Relaxed structures from a DFT study of HI adsorbed on bare cubic TaN(100), distorted

They can include metastable forms and reference structures, such as a clean host or a free molecule. Learned potentials proposed many of the starting structures, and made any amorphous part.

A slab (HIN48Ta48), relaxed in rev-vdW-DF2 with the first 32 atoms held:
98
Lattice="12.4534 0 0 0 12.4534 0 0 0 22.0792" pbc="T T F"
N 0 0 5.018
N 3.113 0 5.018
N 6.226 0 5.018
N 9.339 0 5.018
Ta 1.557 1.557 5.018
Ta 4.67 1.557 5.018
Ta 7.783 1.557 5.018
Ta 10.897 1.557 5.018
N 0 3.113 5.018
N 3.113 3.113 5.018
N 6.226 3.113 5.018
N 9.339 3.113 5.018
Ta 1.557 4.67 5.018
Ta 4.67 4.67 5.018
Ta 7.783 4.67 5.018
Ta 10.897 4.67 5.018
N 0 6.226 5.018
N 3.113 6.226 5.018
N 6.226 6.226 5.018
N 9.339 6.226 5.018
Ta 1.557 7.783 5.018
Ta 4.67 7.783 5.018
Ta 7.783 7.783 5.018
Ta 10.897 7.783 5.018
N 0 9.339 5.018
N 3.113 9.339 5.018
N 6.226 9.339 5.018
N 9.339 9.339 5.018
Ta 1.557 10.897 5.018
Ta 4.67 10.897 5.018
Ta 7.783 10.897 5.018
Ta 10.897 10.897 5.018
N 4.674 1.387 7.142
N 1.567 1.724 7.147
N 7.785 1.742 7.137
Ta 3.273 3.114 7.144
N 1.567 4.507 7.144
N 7.762 4.494 7.067
N 4.666 4.849 7.139
N 10.882 4.85 7.142
N 10.878 7.603 7.146
N 10.882 11.08 7.146
Ta 2.986 0.006 7.176
Ta 9.17 0.001 7.178
N 10.865 1.396 7.154
Ta 9.491 3.137 7.187
Ta 12.32 3.113 7.226
Ta 2.977 6.228 7.171
Ta 9.155 6.207 7.196
N 4.666 7.626 7.169
N 1.573 7.958 7.169
N 7.825 7.96 7.151
Ta 9.542 9.343 7.178
Ta 12.333 9.342 7.221
Ta 3.262 9.35 7.158
N 1.566 10.735 7.169
N 7.823 10.713 7.156
N 4.673 11.066 7.173
Ta 0.103 0.006 7.258
Ta 6.357 0.005 7.262
Ta 6.077 3.136 7.293
Ta 0.109 6.232 7.25
Ta 6.367 6.21 7.275
Ta 6.134 9.344 7.254
Ta 7.762 1.465 9.248
Ta 1.466 1.469 9.26
Ta 10.992 1.522 9.265
N 3.029 3.116 9.289
Ta 11.005 4.713 9.257
Ta 1.467 4.767 9.257
Ta 1.458 7.72 9.275
Ta 10.983 7.741 9.259
Ta 7.7 7.817 9.266
Ta 4.771 7.859 9.276
Ta 4.767 10.813 9.283
Ta 7.707 10.863 9.272
Ta 10.977 10.941 9.263
Ta 1.457 10.975 9.277
Ta 4.746 1.688 9.363
N 9.403 3.104 9.406
Ta 4.749 4.516 9.37
Ta 7.793 4.718 9.42
N 3.105 6.235 9.411
N 9.36 6.273 9.443
N 3.11 9.342 9.412
N 9.376 9.341 9.423
N 3.108 12.449 9.423
N 6.411 3.096 9.499
N 9.329 12.424 9.485
N 0.021 3.113 9.581
N 6.178 6.224 9.57
N 0.018 9.348 9.606
N 6.194 12.45 9.611
N 12.436 6.241 9.812
N 6.265 9.341 9.789
N 12.43 12.451 9.804
H 7.872 4.819 11.204
I 4.571 3.064 12.006

A slab (HIN48Ta48), relaxed in vdW-DF2 with the first 32 atoms held:
98
Lattice="12.7711 0 0 0 12.7711 0 0 0 22.6424" pbc="T T F"
N 0 0 5.146
N 3.193 0 5.146
N 6.385 0 5.146
N 9.578 0 5.146
Ta 1.596 1.596 5.146
Ta 4.789 1.596 5.146
Ta 7.981 1.596 5.146
Ta 11.175 1.596 5.146
N 0 3.193 5.146
N 3.193 3.193 5.146
N 6.385 3.193 5.146
N 9.578 3.193 5.146
Ta 1.596 4.789 5.146
Ta 4.789 4.789 5.146
Ta 7.981 4.789 5.146
Ta 11.175 4.789 5.146
N 0 6.385 5.146
N 3.193 6.385 5.146
N 6.385 6.385 5.146
N 9.578 6.385 5.146
Ta 1.596 7.981 5.146
Ta 4.789 7.981 5.146
Ta 7.981 7.981 5.146
Ta 11.175 7.981 5.146
N 0 9.578 5.146
N 3.193 9.578 5.146
N 6.385 9.578 5.146
N 9.578 9.578 5.146
Ta 1.596 11.175 5.146
Ta 4.789 11.175 5.146
Ta 7.981 11.175 5.146
Ta 11.175 11.175 5.146
N 7.935 4.584 7.224
Ta 3.072 0.008 7.336
N 4.797 1.425 7.338
N 11.1 1.44 7.339
N 1.6 1.759 7.35
N 7.973 1.815 7.315
Ta 3.343 3.188 7.323
N 1.601 4.627 7.334
N 4.774 4.975 7.325
N 11.135 4.975 7.327
Ta 3.05 6.394 7.33
N 11.119 7.794 7.323
N 8.062 8.162 7.319
Ta 3.349 9.604 7.33
N 8.063 10.989 7.327
N 11.121 11.374 7.33
Ta 9.358 0.024 7.361
Ta 9.751 3.226 7.382
Ta 12.604 3.194 7.391
Ta 9.34 6.346 7.392
Ta 6.548 6.373 7.448
N 4.773 7.828 7.385
N 1.626 8.172 7.386
Ta 9.838 9.584 7.369
Ta 12.634 9.587 7.4
N 1.614 11.021 7.391
N 4.79 11.358 7.407
Ta 0.068 0.008 7.484
Ta 6.535 0.003 7.452
Ta 6.21 3.221 7.549
Ta 0.079 6.404 7.468
Ta 6.325 9.587 7.472
Ta 7.925 1.445 9.498
Ta 1.45 1.482 9.535
Ta 11.323 1.52 9.533
N 3.115 3.21 9.497
Ta 1.474 4.943 9.523
Ta 11.354 4.905 9.525
Ta 11.315 7.876 9.528
Ta 7.845 8.09 9.529
Ta 7.857 11.051 9.54
Ta 11.302 11.31 9.539
N 3.13 0.022 9.615
Ta 4.87 1.782 9.638
N 9.647 3.219 9.568
Ta 4.898 4.596 9.644
N 3.145 6.401 9.604
N 9.613 6.43 9.636
Ta 1.455 7.864 9.555
Ta 4.946 8.105 9.552
N 3.248 9.584 9.603
N 9.598 9.579 9.583
Ta 4.953 11.023 9.577
Ta 1.437 11.34 9.567
Ta 8.005 4.822 9.694
N 9.56 12.748 9.682
N 0.017 3.206 9.779
N 6.63 3.16 9.795
N 6.335 6.378 9.792
N 0.034 9.603 9.791
N 6.338 12.762 9.854
N 12.753 0.021 10.276
N 0.002 6.405 10.267
N 6.42 9.565 10.286
H 8.106 4.966 11.474
I 4.675 3.165 12.369

A slab (HIN48Ta48), relaxed in RPBE with the first 32 atoms held:
98
Lattice="12.5552 0 0 0 12.5552 0 0 0 22.2596" pbc="T T F"
N 0 0 5.059
N 3.139 0 5.059
N 6.277 0 5.059
N 9.416 0 5.059
Ta 1.569 1.569 5.059
Ta 4.708 1.569 5.059
Ta 7.846 1.569 5.059
Ta 10.986 1.569 5.059
N 0 3.139 5.059
N 3.139 3.139 5.059
N 6.277 3.139 5.059
N 9.416 3.139 5.059
Ta 1.569 4.708 5.059
Ta 4.708 4.708 5.059
Ta 7.846 4.708 5.059
Ta 10.986 4.708 5.059
N 0 6.277 5.059
N 3.139 6.277 5.059
N 6.277 6.277 5.059
N 9.416 6.277 5.059
Ta 1.569 7.846 5.059
Ta 4.708 7.846 5.059
Ta 7.846 7.846 5.059
Ta 10.986 7.846 5.059
N 0 9.416 5.059
N 3.139 9.416 5.059
N 6.277 9.416 5.059
N 9.416 9.416 5.059
Ta 1.569 10.986 5.059
Ta 4.708 10.986 5.059
Ta 7.846 10.986 5.059
Ta 10.986 10.986 5.059
N 7.815 4.523 7.113
Ta 3.01 0.012 7.223
Ta 9.233 0.012 7.241
N 4.713 1.399 7.203
N 10.94 1.412 7.203
N 1.576 1.74 7.204
N 7.838 1.766 7.182
Ta 3.293 3.137 7.199
N 1.577 4.542 7.199
N 4.699 4.89 7.201
N 10.959 4.886 7.19
Ta 2.999 6.278 7.217
N 4.696 7.687 7.226
N 10.952 7.664 7.191
N 1.591 8.027 7.227
N 7.911 8.024 7.193
Ta 3.291 9.428 7.21
Ta 9.638 9.42 7.247
N 1.586 10.823 7.23
N 7.91 10.8 7.199
N 4.704 11.16 7.235
N 10.954 11.175 7.195
Ta 0.086 0.007 7.295
Ta 6.408 0.003 7.311
Ta 12.414 3.139 7.273
Ta 9.569 3.165 7.252
Ta 9.216 6.247 7.263
Ta 0.093 6.286 7.286
Ta 6.418 6.262 7.323
Ta 6.203 9.422 7.284
Ta 12.433 9.421 7.269
Ta 6.119 3.164 7.372
Ta 1.45 1.467 9.327
Ta 7.818 1.465 9.305
Ta 11.099 1.504 9.33
Ta 1.455 4.828 9.322
Ta 11.117 4.786 9.323
Ta 1.445 7.757 9.342
Ta 11.091 7.768 9.326
Ta 4.841 7.949 9.342
Ta 7.74 7.919 9.33
Ta 7.747 10.909 9.336
Ta 1.441 11.098 9.345
Ta 11.084 11.071 9.333
Ta 4.787 1.718 9.441
N 3.053 3.146 9.362
Ta 4.795 4.535 9.448
Ta 4.839 10.871 9.354
N 9.488 3.131 9.469
Ta 7.854 4.757 9.496
N 3.109 6.291 9.477
N 9.435 6.331 9.522
N 3.156 9.419 9.478
N 9.454 9.418 9.489
N 3.111 12.552 9.488
N 0.011 3.141 9.649
N 6.476 3.116 9.601
N 6.227 6.278 9.642
N 9.394 12.522 9.573
N 0.019 9.428 9.667
N 6.245 12.548 9.688
N 12.536 0.003 10
N 12.545 6.293 10.005
N 6.314 9.414 10.009
H 7.946 4.871 11.279
I 4.598 3.07 12.144
